Relaxed crystal structures

Ba2CaCuFe2F14 (C2/c), relaxed in r2SCAN+U:
{"group": "C2/c", "cell": {"a": 13.796, "b": 5.368, "c": 14.794, "beta": 91.53}, "sites": [["Ba", "8f", 0.1903, 0.4299, 0.1222], ["Ca", "4e", 0, 0.9175, 0.25], ["Cu", "4a", 0, 0, 0], ["Fe", "8f", 0.1202, 0.4724, 0.3761], ["F", "8f", 0.0095, 0.4279, 0.6553], ["F", "8f", 0.0514, 0.065, 0.1158], ["F", "8f", 0.0837, 0.2896, 0.4835], ["F", "8f", 0.1227, 0.2006, 0.2908], ["F", "8f", 0.1368, 0.2344, 0.9546], ["F", "8f", 0.1591, 0.3022, 0.7774], ["F", "8f", 0.2465, 0.0899, 0.5948]]}

LiFeF4 (P-421m), relaxed in r2SCAN+U:
{"group": "P-42_1m", "cell": {"a": 4.775, "c": 5.811}, "sites": [["Li", "2b", 0, 0, 0.5], ["Fe", "2c", 0, 0.5, 0.1189], ["F", "4e", 0.2885, 0.7885, 0.113], ["F", "4e", 0.3041, 0.8041, 0.6446]]}

Fe3GaF12 (R-3c), relaxed in PBEsol:
{"group": "R-3c", "cell": {"a": 10.337, "c": 13.29}, "sites": [["Ga", "6b", 0, 0, 0], ["Fe", "18d", 0.5, 0, 0], ["F", "18e", 0.2039, 0, 0.25], ["F", "18e", 0.7039, 0, 0.25], ["F", "36f", 0.2035, 0.502, 0.2491]]}

LiNi4FeF12 (I41md), relaxed in r2SCAN+U:
{"group": "I4_1md", "cell": {"a": 6.588, "c": 18.298}, "sites": [["Fe", "4a", 0, 0, 0.002], ["Li", "4a", 0, 0, 0.1719], ["Ni", "4a", 0, 0, 0.33], ["Ni", "4a", 0, 0, 0.4982], ["Ni", "4a", 0, 0, 0.6646], ["Ni", "4a", 0, 0, 0.8355], ["F", "8b", 0, 0.3007, 0.0003], ["F", "8b", 0, 0.3082, 0.1707], ["F", "8b", 0, 0.3061, 0.3296], ["F", "8b", 0, 0.2988, 0.5], ["F", "8b", 0, 0.3006, 0.6646], ["F", "8b", 0, 0.2996, 0.8331]]}

LiFeF4 (Pbcn), relaxed in r2SCAN+U:
{"group": "Pbcn", "cell": {"a": 4.49, "b": 11.46, "c": 4.799}, "sites": [["Fe", "4c", 0, 0.3254, 0.25], ["Li", "4c", 0, 0.0564, 0.25], ["F", "8d", 0.2323, 0.1941, 0.075], ["F", "8d", 0.2516, 0.4349, 0.0818]]}

LiFeF4 (Pbcn), relaxed in HSE06:
{"group": "Pbcn", "cell": {"a": 4.503, "b": 11.557, "c": 4.816}, "sites": [["Fe", "4c", 0, 0.3247, 0.25], ["Li", "4c", 0, 0.0559, 0.25], ["F", "8d", 0.231, 0.195, 0.072], ["F", "8d", 0.2499, 0.4332, 0.0838]]}
